Relaxed point defects in B3P2As (Cmc21)

Each is one defect in a periodic cell, named by the atoms that it adds and removes. Nearby atoms may have rearranged, and its site needn't be the most stable one. Unless it was free, the lattice is the bulk crystal's, which may come from another functional.

One interstitial P atom (As12B36P25, charge +2, atomic moments summing to 0.5 μB), loosely relaxed in r2SCAN:
73
Lattice="-9.7417 0 0 -4.8709 8.437 0 0 0 -10.7722" pbc="T T T"
B -1.749 0.876 -10.771
B -4.877 1.006 -10.694
B -9.747 3.883 -10.707
B -4.911 6.616 -10.636
P -3.273 1.907 -10.054
P -11.382 4.7 -10.067
P -8.101 4.69 -10.064
P -6.473 1.905 -10.049
As -9.78 1.99 -9.954
As -4.862 4.609 -10.046
P -12.89 7.439 -10.01
P -6.629 7.434 -9.991
As -9.76 7.48 -10.048
B -6.551 1.912 -8.073
B -3.188 1.918 -8.076
B -11.431 4.722 -8.083
B -8.05 4.724 -8.08
B -4.873 4.603 -7.981
B -9.75 7.419 -7.983
B -12.924 7.543 -8.045
B -6.581 7.524 -8.032
B -9.748 1.797 -7.922
P -8.099 0.933 -7.366
As -4.867 0.948 -7.362
P -1.658 0.927 -7.364
P -6.513 3.745 -7.378
P -3.237 3.743 -7.375
P -11.381 6.549 -7.371
P -8.127 6.542 -7.36
As -4.877 6.572 -7.357
As -9.742 3.782 -7.347
B -8.051 0.911 -5.384
B -1.695 0.9 -5.382
B -6.564 3.716 -5.399
B -3.181 3.72 -5.393
B -11.431 6.523 -5.39
B -8.069 6.525 -5.382
B -4.865 1.013 -5.302
B -9.74 3.84 -5.283
B -4.87 6.644 -5.289
As -9.743 1.871 -4.683
P -6.489 1.893 -4.712
P -3.234 1.889 -4.701
P -11.378 4.701 -4.689
P -8.098 4.697 -4.686
As -4.872 4.667 -4.686
P -12.966 7.51 -4.703
As -9.748 7.486 -4.671
P -6.514 7.507 -4.697
B -6.506 1.926 -2.747
B -3.198 1.927 -2.724
B -11.43 4.723 -2.705
B -8.04 4.729 -2.704
B -12.895 7.539 -2.721
B -6.57 7.524 -2.714
B -9.728 1.83 -2.613
B -4.861 4.553 -2.62
B -9.742 7.423 -2.605
P -8.04 0.969 -2.075
As -4.864 6.517 -2.052
P -1.66 0.948 -2.048
As -4.86 0.954 -1.992
P -6.51 3.737 -2.006
P -3.227 3.73 -2.003
As -9.737 3.786 -1.993
P -8.116 6.549 -1.996
P -11.374 6.551 -2.006
P -9.697 0.035 -0.5
B -7.977 0.911 -0.054
B -6.574 3.707 -0.021
B -3.172 3.707 -0.019
B -11.406 6.498 -0.026
B -8.115 6.506 -0.012

One interstitial P atom (As12B36P25, charge -2, atomic moments summing to 0.4 μB), loosely relaxed in r2SCAN:
73
Lattice="-9.7417 0 0 -4.8709 8.437 0 0 0 -10.7722" pbc="T T T"
B -4.891 1.01 -10.716
B -9.783 3.817 -10.676
B -4.895 6.642 -10.707
As -9.77 1.801 -10.158
P -11.437 4.715 -10.152
P -6.526 1.875 -10.1
P -3.252 1.878 -10.111
P -8.133 4.675 -10.069
As -4.896 4.674 -10.083
P -12.987 7.501 -10.107
As -9.773 7.47 -10.085
P -6.539 7.493 -10.087
B -9.875 1.561 -8.182
B -11.641 4.772 -8.24
B -6.594 1.916 -8.116
B -3.234 1.888 -8.136
B -7.94 4.784 -8.12
B -12.916 7.535 -8.119
B -6.608 7.468 -8.106
B -4.903 4.629 -8.031
B -9.773 7.375 -8.012
P -10.847 3.197 -7.613
P -1.721 0.81 -7.445
P -8.162 0.932 -7.436
As -4.929 0.924 -7.414
P -6.459 3.775 -7.422
P -3.357 3.75 -7.434
P -11.419 6.513 -7.428
P -8.131 6.53 -7.399
As -4.891 6.576 -7.409
As -8.925 3.571 -6.896
B -1.7 0.909 -5.452
B -3.179 3.732 -5.463
B -8.085 0.919 -5.442
B -6.552 3.736 -5.416
B -11.45 6.527 -5.442
B -8.056 6.545 -5.399
B -4.889 1.024 -5.343
B -4.88 6.647 -5.331
B -9.65 3.925 -5.075
P -3.239 1.895 -4.764
As -9.76 1.883 -4.661
P -6.52 1.899 -4.74
P -11.367 4.715 -4.728
As -4.857 4.682 -4.692
P -12.983 7.52 -4.741
As -9.753 7.493 -4.713
P -6.506 7.531 -4.715
P -8.033 4.759 -4.574
B -3.192 1.917 -2.763
B -12.928 7.544 -2.756
B -6.573 1.92 -2.743
B -11.441 4.725 -2.733
B -6.569 7.542 -2.726
B -9.756 1.785 -2.602
B -4.875 4.616 -2.622
B -8.001 4.763 -2.638
B -9.753 7.417 -2.641
P -8.109 0.917 -2.035
P -1.669 0.928 -2.031
As -4.887 0.954 -2.022
P -6.502 3.739 -1.987
P -3.25 3.736 -2.035
As -9.739 3.777 -1.985
P -11.402 6.561 -2.045
P -8.115 6.57 -1.985
As -4.875 6.588 -2.007
B -8.057 0.878 -0.065
B -1.741 0.875 -0.057
B -3.221 3.703 -0.059
B -11.47 6.526 -0.077
B -6.585 3.697 -0.014
B -8.084 6.517 -0.012

One interstitial As atom (As13B36P24, charge +1), loosely relaxed in r2SCAN:
73
Lattice="-9.7417 0 0 -4.8709 8.437 0 0 0 -10.7722" pbc="T T T"
B -4.905 0.993 -10.695
B -10.012 3.708 -10.66
B -4.871 6.675 -10.689
As -9.788 1.816 -10.052
P -6.522 1.866 -10.078
P -3.28 1.871 -10.083
P -11.619 4.643 -10.12
As -4.844 4.677 -10.063
P -12.976 7.526 -10.083
As -9.761 7.468 -10.068
P -6.486 7.606 -10.083
P -7.367 5.005 -10.024
As -9.372 4.866 -9.158
B -7.503 5.023 -8.178
B -6.587 1.898 -8.097
B -3.221 1.908 -8.091
B -11.603 4.683 -8.086
B -12.92 7.54 -8.094
B -6.533 7.602 -8.089
B -9.779 1.717 -8
B -4.883 4.599 -7.978
B -9.743 7.399 -7.996
P -8.128 0.916 -7.38
As -4.903 0.936 -7.363
P -1.676 0.94 -7.373
P -3.32 3.715 -7.353
P -11.405 6.535 -7.383
As -4.866 6.591 -7.373
As -9.971 3.594 -7.316
P -6.472 3.699 -7.345
P -8.039 6.654 -7.339
B -8.071 0.914 -5.395
B -1.706 0.914 -5.39
B -6.572 3.71 -5.377
B -3.211 3.715 -5.379
B -11.447 6.526 -5.395
B -8.045 6.554 -5.37
B -4.888 1.02 -5.298
B -9.755 3.853 -5.276
B -4.874 6.655 -5.304
As -9.754 1.873 -4.665
P -6.519 1.882 -4.688
P -3.252 1.883 -4.691
P -11.398 4.707 -4.68
P -8.107 4.709 -4.693
As -4.886 4.689 -4.679
P -12.98 7.517 -4.695
As -9.755 7.489 -4.674
P -6.497 7.531 -4.683
B -6.567 1.902 -2.712
B -3.198 1.912 -2.716
B -11.439 4.724 -2.691
B -8.05 4.74 -2.681
B -12.929 7.551 -2.71
B -6.546 7.557 -2.709
B -9.754 1.823 -2.589
B -4.879 4.624 -2.626
B -9.752 7.423 -2.602
P -8.123 0.938 -2.002
As -4.883 0.953 -1.987
P -1.654 0.95 -2.003
P -6.499 3.737 -2.036
P -3.265 3.732 -2.026
P -11.4 6.559 -2.004
P -8.093 6.581 -2.019
As -4.871 6.591 -1.987
As -9.745 3.792 -1.936
B -6.466 3.63 -0.09
B -3.301 3.667 -0.07
B -7.985 6.636 -0.058
B -8.081 0.919 -0.02
B -1.723 0.935 -0.028
B -11.48 6.504 -0.023

One interstitial As atom (As13B36P24, charge +3), loosely relaxed in r2SCAN:
73
Lattice="-9.7417 0 0 -4.8709 8.437 0 0 0 -10.7722" pbc="T T T"
B -4.823 0.978 -10.723
B -9.756 3.846 -10.705
B -4.87 6.639 -10.695
As -9.853 1.767 -10.19
P -6.43 1.841 -10.153
P -8.077 4.795 -10.179
P -3.243 1.877 -10.082
P -11.385 4.696 -10.085
As -4.851 4.677 -10.07
P -12.967 7.481 -10.088
As -9.752 7.48 -10.07
P -6.506 7.495 -10.081
As -8.196 2.844 -8.81
B -6.487 1.865 -8.06
B -3.18 1.914 -8.098
B -11.463 4.734 -8.112
B -7.999 4.822 -8.073
B -12.915 7.489 -8.109
B -6.551 7.526 -8.097
B -9.789 1.713 -7.962
B -4.822 4.627 -8.01
B -9.753 7.411 -8.004
P -1.689 0.904 -7.359
P -3.229 3.733 -7.374
P -11.383 6.542 -7.379
P -8.117 6.606 -7.353
As -4.867 6.578 -7.355
P -8.1 0.803 -7.305
As -4.816 0.915 -7.333
As -9.846 3.826 -7.258
P -6.402 3.797 -7.302
B -1.697 0.889 -5.379
B -3.178 3.71 -5.39
B -11.429 6.511 -5.395
B -8.056 6.533 -5.378
B -8.049 0.888 -5.342
B -4.858 1.004 -5.278
B -6.548 3.709 -5.345
B -4.866 6.635 -5.291
B -9.728 3.819 -5.216
As -9.747 1.84 -4.659
P -6.491 1.874 -4.679
P -3.227 1.883 -4.685
P -11.381 4.694 -4.672
P -8.087 4.702 -4.673
As -4.852 4.674 -4.658
P -12.966 7.482 -4.681
As -9.749 7.473 -4.669
P -6.499 7.501 -4.687
B -6.547 1.898 -2.697
B -3.177 1.913 -2.711
B -11.427 4.712 -2.688
B -8.037 4.722 -2.691
B -12.916 7.517 -2.702
B -6.549 7.52 -2.713
B -9.743 1.777 -2.593
B -4.855 4.606 -2.596
B -9.747 7.408 -2.611
P -8.098 0.907 -2.024
As -4.856 0.939 -2.009
P -1.659 0.908 -2.027
P -6.494 3.737 -2.02
P -3.229 3.73 -1.996
As -9.731 3.754 -2.004
P -11.379 6.542 -2.002
P -8.106 6.558 -2.027
As -4.865 6.572 -1.987
B -1.79 0.843 -0.061
B -8.067 6.597 -0.057
B -8.047 0.859 -0.043
B -6.519 3.728 -0.04
B -3.18 3.704 -0.015
B -11.429 6.514 -0.022

One interstitial As atom (As13B36P24, charge -1), loosely relaxed in r2SCAN:
73
Lattice="-9.7417 0 0 -4.8709 8.437 0 0 0 -10.7722" pbc="T T T"
B -4.882 0.979 -10.73
B -4.907 6.7 -10.692
As -10.766 2.449 -10.183
P -6.411 1.841 -10.107
P -3.365 1.88 -10.119
P -8.179 4.662 -10.11
As -4.954 4.719 -10.088
P -11.495 4.849 -10.132
P -12.991 7.537 -10.071
As -9.765 7.473 -10.083
P -6.539 7.562 -10.106
As -8.766 2.004 -9.504
B -6.523 1.872 -8.085
B -3.164 1.895 -8.14
B -11.439 4.715 -8.133
B -8.082 4.696 -8.118
B -12.91 7.521 -8.074
B -6.564 7.531 -8.116
B -4.894 4.601 -8.023
B -9.749 7.406 -8.008
B -9.628 1.692 -7.738
As -4.834 0.931 -7.366
P -1.621 0.911 -7.397
P -6.525 3.718 -7.419
P -3.249 3.728 -7.443
P -11.384 6.532 -7.393
P -8.116 6.534 -7.418
As -4.875 6.568 -7.391
As -9.758 3.742 -7.339
P -8.019 0.849 -7.222
B -1.701 0.891 -5.407
B -6.581 3.696 -5.426
B -3.204 3.713 -5.446
B -11.444 6.517 -5.41
B -8.066 6.522 -5.434
B -8.002 0.858 -5.293
B -4.868 1.006 -5.301
B -9.757 3.833 -5.282
B -4.88 6.641 -5.32
As -9.734 1.846 -4.658
P -6.49 1.883 -4.664
P -3.239 1.887 -4.723
P -11.405 4.698 -4.717
P -8.108 4.697 -4.723
As -4.893 4.669 -4.706
P -12.977 7.479 -4.661
As -9.751 7.474 -4.69
P -6.522 7.498 -4.724
B -6.592 7.533 -2.753
B -6.582 1.92 -2.696
B -3.22 1.931 -2.749
B -11.487 4.749 -2.746
B -8.064 4.743 -2.75
B -12.958 7.548 -2.694
B -9.783 1.815 -2.579
B -4.908 4.62 -2.632
B -9.776 7.42 -2.623
P -1.707 0.921 -2.067
As -9.784 3.835 -2.075
P -8.14 0.943 -1.973
As -4.898 0.953 -2.006
P -6.542 3.75 -2.013
P -3.28 3.754 -2.029
P -11.427 6.576 -2.003
P -8.134 6.558 -2.019
As -4.907 6.594 -1.992
B -1.918 0.866 -0.162
B -9.899 4.14 -0.114
B -7.901 0.817 -0.034
B -6.606 3.698 -0.031
B -3.288 3.769 -0.046
B -8.074 6.523 -0.028
B -11.513 6.606 -0.027

One interstitial As atom (As13B36P24, charge -3), loosely relaxed in r2SCAN:
73
Lattice="-9.7417 0 0 -4.8709 8.437 0 0 0 -10.7722" pbc="T T T"
B -8.03 6.601 -10.765
B -4.891 0.967 -10.697
B -4.878 6.676 -10.667
As -8.736 2.448 -10.25
P -6.416 1.838 -10.098
P -3.351 1.822 -10.087
P -11.371 4.666 -10.092
As -4.857 4.686 -10.078
P -8.064 4.847 -10.111
P -12.968 7.525 -10.083
As -9.764 7.468 -10.072
P -6.519 7.529 -10.055
As -10.696 2.031 -9.486
B -6.613 1.872 -8.124
B -3.24 1.862 -8.069
B -11.447 4.694 -8.101
B -8.085 4.715 -8.112
B -12.936 7.521 -8.102
B -6.605 7.508 -8.053
B -4.895 4.582 -8.008
B -9.775 7.399 -7.987
B -9.886 1.673 -7.699
P -8.165 0.889 -7.386
P -6.552 3.714 -7.428
P -3.272 3.703 -7.403
P -11.416 6.525 -7.402
P -8.146 6.518 -7.367
As -4.901 6.552 -7.373
As -4.942 0.927 -7.343
As -9.769 3.732 -7.316
P -1.766 0.84 -7.213
B -8.085 0.872 -5.385
B -6.6 3.688 -5.424
B -3.219 3.686 -5.405
B -11.471 6.504 -5.419
B -8.086 6.502 -5.387
B -1.802 0.834 -5.28
B -4.917 0.996 -5.273
B -9.776 3.83 -5.255
B -4.903 6.626 -5.291
P -6.542 1.871 -4.693
P -11.422 4.693 -4.7
P -8.121 4.685 -4.693
As -4.901 4.656 -4.683
P -12.99 7.482 -4.698
As -9.779 7.457 -4.662
As -9.793 1.832 -4.649
P -3.287 1.864 -4.642
P -6.546 7.471 -4.641
B -6.567 1.906 -2.718
B -3.197 1.908 -2.67
B -11.477 4.733 -2.731
B -8.038 4.74 -2.716
B -12.92 7.517 -2.734
B -6.576 7.533 -2.666
B -9.741 1.798 -2.552
B -4.895 4.596 -2.603
B -9.756 7.393 -2.588
P -8.087 0.89 -2.038
As -4.893 0.932 -1.976
P -6.531 3.726 -1.996
P -3.262 3.727 -1.991
As -9.758 3.832 -2.048
P -11.41 6.536 -1.994
P -8.114 6.552 -1.969
As -4.881 6.576 -1.974
P -1.657 0.937 -1.945
B -7.855 0.803 -0.135
B -9.673 4.187 -0.1
B -1.863 0.825 -0.001
B -6.558 3.717 -0.02
B -3.196 3.679 -0.007
B -11.48 6.494 -0.006

One interstitial As atom (As13B36P24, charge +2, atomic moments summing to 0.6 μB), loosely relaxed in r2SCAN:
73
Lattice="-9.7417 0 0 -4.8709 8.437 0 0 0 -10.7722" pbc="T T T"
B -4.877 1.009 -10.699
B -9.739 3.819 -10.657
B -4.862 6.628 -10.695
As -9.822 1.634 -10.244
P -6.502 1.877 -10.093
P -3.252 1.875 -10.087
P -11.376 4.679 -10.075
As -4.858 4.665 -10.065
P -8.063 4.778 -10.128
P -12.946 7.457 -10.097
As -9.747 7.49 -10.068
P -6.511 7.483 -10.087
As -8.636 2.871 -8.584
B -9.746 1.296 -8.116
B -6.554 1.898 -8.086
B -3.167 1.926 -8.105
B -11.475 4.77 -8.112
B -7.921 4.922 -8.083
B -12.892 7.45 -8.118
B -6.541 7.55 -8.099
B -4.826 4.613 -8
B -9.741 7.44 -7.998
P -1.674 0.923 -7.365
As -4.842 0.954 -7.351
P -3.214 3.738 -7.373
P -11.376 6.554 -7.382
As -4.859 6.568 -7.366
P -8.081 6.663 -7.356
P -8.057 0.737 -7.344
P -6.439 3.789 -7.337
As -9.785 4.226 -7.177
B -8.046 0.872 -5.375
B -1.684 0.897 -5.389
B -6.545 3.715 -5.369
B -3.169 3.713 -5.387
B -11.421 6.511 -5.392
B -8.042 6.549 -5.377
B -4.855 1.012 -5.293
B -4.857 6.631 -5.299
B -9.718 3.843 -5.204
As -9.732 1.85 -4.697
P -6.491 1.879 -4.697
P -3.223 1.883 -4.694
P -8.068 4.712 -4.656
As -4.853 4.67 -4.663
P -12.961 7.48 -4.684
As -9.739 7.485 -4.671
P -6.485 7.507 -4.692
P -11.377 4.697 -4.648
B -6.544 1.901 -2.713
B -3.178 1.911 -2.719
B -11.42 4.709 -2.67
B -8.023 4.726 -2.678
B -12.906 7.508 -2.71
B -6.544 7.517 -2.721
B -9.729 1.773 -2.611
B -4.854 4.601 -2.598
B -9.738 7.414 -2.611
P -8.081 0.895 -2.038
As -4.862 0.947 -1.995
P -1.658 0.905 -2.048
As -9.716 3.744 -1.983
P -6.49 3.734 -2
P -3.227 3.727 -1.993
P -11.366 6.54 -1.999
P -8.101 6.559 -2.018
As -4.859 6.568 -1.989
B -8.019 0.833 -0.066
B -1.809 0.826 -0.086
B -8.071 6.571 -0.051
B -6.544 3.718 -0.014
B -3.181 3.701 -0.012
B -11.409 6.494 -0.024

One interstitial As atom (As13B36P24, charge -2, atomic moments summing to 0.4 μB), loosely relaxed in r2SCAN:
73
Lattice="-9.7417 0 0 -4.8709 8.437 0 0 0 -10.7722" pbc="T T T"
B -1.855 0.828 -10.769
B -8.038 6.604 -10.764
B -4.888 0.963 -10.699
B -4.881 6.676 -10.669
As -8.728 2.431 -10.218
P -6.411 1.844 -10.097
P -3.355 1.822 -10.085
P -11.369 4.665 -10.094
As -4.855 4.688 -10.076
P -8.058 4.839 -10.112
P -12.973 7.522 -10.087
As -9.768 7.465 -10.065
P -6.518 7.527 -10.052
As -10.71 2.04 -9.479
B -6.612 1.871 -8.123
B -3.243 1.864 -8.068
B -11.445 4.692 -8.101
B -8.087 4.707 -8.115
B -12.946 7.52 -8.103
B -6.6 7.503 -8.053
B -4.896 4.585 -8.008
B -9.777 7.398 -7.986
B -9.891 1.676 -7.704
P -8.166 0.89 -7.386
P -6.55 3.714 -7.43
P -3.27 3.706 -7.402
P -11.42 6.527 -7.4
P -8.149 6.518 -7.37
As -4.901 6.551 -7.37
As -4.938 0.923 -7.341
As -9.769 3.733 -7.316
P -1.766 0.841 -7.212
B -8.092 0.88 -5.389
B -6.598 3.689 -5.428
B -3.217 3.687 -5.406
B -11.47 6.504 -5.418
B -8.091 6.508 -5.386
B -1.797 0.838 -5.28
B -4.915 0.992 -5.274
B -9.773 3.827 -5.259
B -4.905 6.626 -5.294
P -6.542 1.872 -4.696
P -11.42 4.69 -4.7
P -8.12 4.683 -4.694
As -4.903 4.653 -4.686
P -12.997 7.482 -4.704
As -9.783 7.458 -4.661
As -9.797 1.834 -4.643
P -3.289 1.867 -4.642
P -6.547 7.47 -4.638
B -6.564 1.904 -2.72
B -3.2 1.91 -2.67
B -11.471 4.729 -2.731
B -8.038 4.741 -2.719
B -12.929 7.517 -2.738
B -6.573 7.53 -2.665
B -9.743 1.798 -2.555
B -4.893 4.601 -2.607
B -9.761 7.399 -2.591
As -9.752 3.825 -2.051
P -8.086 0.893 -2.04
As -4.889 0.933 -1.976
P -6.527 3.731 -2
P -3.26 3.731 -1.99
P -11.413 6.539 -1.995
P -8.116 6.556 -1.971
As -4.882 6.578 -1.971
P -1.653 0.938 -1.946
B -7.857 0.807 -0.139
B -9.663 4.148 -0.097
B -6.546 3.725 -0.023
B -3.197 3.685 -0.007
B -11.479 6.497 -0.007

One interstitial B atom (As12B37P24, charge +1), loosely relaxed in r2SCAN:
73
Lattice="-9.7417 0 0 -4.8709 8.437 0 0 0 -10.7722" pbc="T T T"
B -4.902 1.027 -10.7
B -9.699 3.809 -10.707
B -3.27 3.757 -10.669
B -4.889 6.662 -10.701
P -3.203 1.783 -10.099
As -9.741 1.856 -10.061
P -6.518 1.898 -10.08
P -11.271 4.705 -10.089
P -8.1 4.698 -10.083
As -4.967 4.726 -10.059
P -12.989 7.507 -10.084
As -9.75 7.482 -10.062
P -6.509 7.511 -10.083
B -2.551 3.353 -9.081
B -6.56 1.925 -8.093
B -3.092 1.886 -8.123
B -11.363 4.687 -8.102
B -8.063 4.733 -8.092
B -12.933 7.532 -8.097
B -6.566 7.537 -8.094
B -9.727 1.788 -7.992
B -4.974 4.669 -8
B -9.75 7.428 -7.996
P -8.094 0.921 -7.388
P -1.609 0.908 -7.378
As -4.874 0.983 -7.372
As -9.713 3.75 -7.354
P -6.55 3.751 -7.376
P -3.36 3.811 -7.422
P -11.406 6.552 -7.392
P -8.116 6.558 -7.384
As -4.891 6.604 -7.363
B -8.05 0.9 -5.401
B -1.681 0.89 -5.393
B -6.567 3.711 -5.393
B -3.166 3.705 -5.4
B -11.438 6.515 -5.402
B -8.057 6.53 -5.398
B -4.865 1.023 -5.298
B -9.727 3.823 -5.288
B -4.869 6.642 -5.295
As -9.733 1.853 -4.675
P -6.505 1.885 -4.694
P -3.217 1.877 -4.699
P -11.366 4.69 -4.694
P -8.096 4.7 -4.69
As -4.866 4.667 -4.681
P -12.971 7.505 -4.698
As -9.746 7.484 -4.685
P -6.506 7.503 -4.69
B -6.554 1.907 -2.707
B -3.166 1.91 -2.692
B -11.419 4.709 -2.689
B -8.04 4.731 -2.71
B -12.918 7.533 -2.71
B -6.556 7.523 -2.71
B -9.733 1.788 -2.609
B -4.857 4.598 -2.585
B -9.742 7.418 -2.608
P -8.101 0.92 -2.002
P -1.628 0.916 -2.014
As -4.869 0.953 -1.994
P -6.512 3.74 -2.006
P -3.218 3.727 -1.96
As -9.721 3.759 -1.998
P -11.384 6.551 -2.009
P -8.107 6.551 -2.001
As -4.867 6.577 -1.992
B -8.053 0.898 -0.015
B -1.661 0.878 -0.034
B -6.592 3.715 -0.025
B -11.463 6.535 -0.025
B -8.061 6.531 -0.014

One interstitial B atom (As12B37P24, charge +2, atomic moments summing to 0.6 μB), loosely relaxed in r2SCAN:
73
Lattice="-9.7417 0 0 -4.8709 8.437 0 0 0 -10.7722" pbc="T T T"
B -4.927 1.01 -10.707
B -3.219 3.728 -10.714
B -9.7 3.816 -10.71
B -4.874 6.649 -10.699
P -3.236 1.769 -10.129
As -9.747 1.858 -10.062
P -6.53 1.894 -10.077
P -11.273 4.743 -10.12
P -8.091 4.701 -10.085
As -4.928 4.702 -10.053
P -12.99 7.517 -10.08
As -9.738 7.475 -10.063
P -6.505 7.501 -10.083
B -2.562 3.364 -9.08
B -6.561 1.924 -8.093
B -3.13 1.91 -8.119
B -11.393 4.689 -8.105
B -8.069 4.734 -8.096
B -12.934 7.533 -8.097
B -6.571 7.546 -8.095
B -9.728 1.788 -7.991
B -4.961 4.661 -7.99
B -9.744 7.421 -8.001
P -8.094 0.92 -7.38
P -1.615 0.928 -7.372
As -4.885 0.968 -7.371
P -6.551 3.748 -7.372
P -3.356 3.807 -7.359
P -11.4 6.561 -7.391
P -8.113 6.557 -7.382
As -4.89 6.61 -7.355
As -9.723 3.743 -7.348
B -8.051 0.901 -5.395
B -1.682 0.892 -5.39
B -6.566 3.708 -5.39
B -3.165 3.706 -5.355
B -11.436 6.515 -5.401
B -8.056 6.529 -5.398
B -4.864 1.022 -5.297
B -9.728 3.825 -5.286
B -4.868 6.643 -5.29
As -9.736 1.855 -4.676
P -6.505 1.885 -4.693
P -3.22 1.87 -4.689
P -11.36 4.696 -4.684
P -8.094 4.701 -4.691
As -4.873 4.672 -4.674
P -12.97 7.507 -4.697
As -9.742 7.481 -4.688
P -6.507 7.503 -4.691
B -6.554 1.907 -2.706
B -3.167 1.903 -2.689
B -11.412 4.714 -2.685
B -8.039 4.729 -2.711
B -12.921 7.534 -2.711
B -6.553 7.522 -2.711
B -9.734 1.788 -2.611
B -4.861 4.601 -2.583
B -9.738 7.416 -2.611
P -8.103 0.922 -2.006
As -4.871 0.95 -2.003
P -1.625 0.913 -2.017
P -6.51 3.738 -2.007
P -3.216 3.727 -1.986
As -9.718 3.757 -2.002
P -8.103 6.549 -2.008
P -11.383 6.557 -2.017
As -4.866 6.576 -1.992
B -8.062 0.904 -0.02
B -1.666 0.871 -0.037
B -6.574 3.707 -0.026
B -8.054 6.528 -0.023
B -11.461 6.565 -0.035

P in place of one B atom (As12B35P25, charge +2), loosely relaxed in r2SCAN:
72
Lattice="-9.7417 0 0 -4.8709 8.437 0 0 0 -10.7722" pbc="T T T"
B -4.839 1.012 -10.699
B -9.732 3.857 -10.701
B -4.904 6.627 -10.706
P -3.22 1.884 -10.078
P -11.37 4.692 -10.076
P -8.099 4.708 -10.07
As -4.859 4.667 -10.054
As -9.751 7.486 -10.052
P -6.518 7.504 -10.069
As -9.88 1.936 -10
P -6.359 1.99 -10.017
P -12.989 7.334 -10.02
B -6.536 1.92 -8.052
B -3.171 1.913 -8.087
B -11.421 4.717 -8.086
B -8.043 4.728 -8.085
B -12.92 7.519 -8.056
B -6.556 7.53 -8.084
B -9.746 1.798 -7.951
B -4.864 4.607 -7.983
B -9.743 7.421 -7.987
P -8.1 0.924 -7.393
As -4.851 0.948 -7.358
P -1.647 0.92 -7.373
P -3.229 3.737 -7.38
As -9.731 3.777 -7.356
P -6.506 3.756 -7.372
P -11.371 6.544 -7.376
P -8.107 6.552 -7.381
As -4.878 6.571 -7.358
B -8.05 0.903 -5.4
B -1.696 0.892 -5.392
B -6.559 3.72 -5.394
B -3.181 3.715 -5.394
B -11.427 6.516 -5.397
B -8.058 6.53 -5.394
B -4.86 1.014 -5.295
B -9.735 3.836 -5.292
B -4.874 6.637 -5.296
As -9.749 1.864 -4.702
P -6.492 1.892 -4.716
P -3.226 1.884 -4.695
P -11.374 4.695 -4.693
P -8.097 4.7 -4.693
As -4.867 4.671 -4.68
P -12.97 7.495 -4.721
As -9.744 7.483 -4.678
P -6.507 7.506 -4.693
B -6.527 1.926 -2.731
B -3.176 1.917 -2.711
B -11.427 4.715 -2.708
B -8.046 4.732 -2.708
B -12.921 7.505 -2.734
B -6.56 7.528 -2.708
B -9.769 1.809 -2.629
B -4.862 4.603 -2.614
B -9.743 7.42 -2.609
P -8.111 0.929 -2.194
P -1.647 0.922 -2.013
As -4.86 0.953 -1.995
P -3.231 3.737 -2.002
As -9.734 3.771 -1.996
P -6.507 3.753 -2.016
P -11.378 6.547 -2.012
P -8.111 6.553 -2.001
As -4.875 6.57 -2.001
P -8.047 0.904 -0.02
B -1.712 0.878 -0.029
B -6.564 3.748 -0.032
B -3.176 3.713 -0.018
B -11.418 6.499 -0.027
B -8.068 6.535 -0.016

P in place of one B atom (As12B35P25, charge +1, atomic moments summing to 0.4 μB), loosely relaxed in r2SCAN:
72
Lattice="-9.7417 0 0 -4.8709 8.437 0 0 0 -10.7722" pbc="T T T"
B -4.852 1.015 -10.692
B -9.748 3.881 -10.692
B -4.887 6.627 -10.699
P -3.224 1.881 -10.08
P -11.367 4.694 -10.076
P -8.103 4.709 -10.072
As -4.865 4.662 -10.063
As -9.747 7.482 -10.058
P -6.5 7.52 -10.072
As -9.961 2.017 -9.975
P -6.391 1.958 -10.032
P -12.95 7.313 -10.033
B -6.541 1.916 -8.063
B -3.172 1.914 -8.093
B -11.419 4.719 -8.091
B -8.046 4.73 -8.087
B -12.911 7.514 -8.073
B -6.553 7.538 -8.087
B -9.765 1.814 -7.957
B -4.866 4.606 -7.991
B -9.74 7.419 -7.99
P -8.109 0.923 -7.413
As -4.854 0.949 -7.362
P -1.649 0.927 -7.371
P -3.228 3.738 -7.386
As -9.735 3.778 -7.354
P -6.508 3.752 -7.38
P -11.371 6.545 -7.381
P -8.104 6.555 -7.383
As -4.873 6.573 -7.368
B -8.051 0.902 -5.412
B -1.697 0.892 -5.391
B -6.56 3.719 -5.399
B -3.181 3.715 -5.398
B -11.425 6.515 -5.401
B -8.055 6.531 -5.394
B -4.86 1.014 -5.298
B -9.734 3.84 -5.292
B -4.872 6.637 -5.302
As -9.746 1.865 -4.697
P -6.492 1.89 -4.721
P -3.226 1.884 -4.692
P -11.374 4.695 -4.69
P -8.096 4.7 -4.689
As -4.868 4.671 -4.681
P -12.968 7.494 -4.723
As -9.743 7.482 -4.673
P -6.504 7.507 -4.689
B -6.525 1.922 -2.739
B -3.171 1.914 -2.707
B -11.421 4.713 -2.706
B -8.045 4.732 -2.702
B -12.914 7.504 -2.737
B -6.555 7.53 -2.702
B -9.75 1.806 -2.618
B -4.863 4.603 -2.612
B -9.742 7.419 -2.602
P -8.088 0.918 -2.17
P -1.637 0.926 -2.004
As -4.862 0.954 -1.987
P -6.507 3.746 -2.012
P -3.23 3.737 -2.002
As -9.734 3.768 -1.985
P -11.379 6.543 -2.005
P -8.105 6.555 -1.994
As -4.867 6.573 -1.995
P -8.055 0.856 -0.023
B -1.719 0.894 -0.022
B -6.572 3.73 -0.026
B -3.176 3.713 -0.016
B -11.415 6.49 -0.026
B -8.052 6.539 -0.007
